Relaxed crystal structures

Ga4GeSb2S (I-42m), relaxed in r2SCAN+rVV10:
{"group": "I-42m", "cell": {"a": 5.858, "c": 11.721}, "sites": [["Ga", "8i", 0.2479, 0.2479, 0.1152], ["Ge", "2a", 0, 0, 0], ["Sb", "4d", 0, 0.5, 0.25], ["S", "2b", 0, 0, 0.5]]}

Ga4GeBi2Se (I-42m), relaxed in r2SCAN+rVV10:
{"group": "I-42m", "cell": {"a": 6.021, "c": 12.109}, "sites": [["Ga", "8i", 0.2398, 0.2398, 0.1145], ["Ge", "2a", 0, 0, 0], ["Bi", "4d", 0, 0.5, 0.25], ["Se", "2b", 0, 0, 0.5]]}

Ga4SiSb2Se (I-42m), relaxed in r2SCAN+rVV10:
{"group": "I-42m", "cell": {"a": 5.899, "c": 11.811}, "sites": [["Ga", "8i", 0.2366, 0.2366, 0.1173], ["Si", "2a", 0, 0, 0], ["Sb", "4d", 0, 0.5, 0.25], ["Se", "2b", 0, 0, 0.5]]}

Ga4GeAs2Se (I-42m), relaxed in r2SCAN+rVV10:
{"group": "I-42m", "cell": {"a": 5.675, "c": 11.421}, "sites": [["Ga", "8i", 0.2393, 0.2393, 0.1268], ["Ge", "2a", 0, 0, 0], ["As", "4d", 0, 0.5, 0.25], ["Se", "2b", 0, 0, 0.5]]}
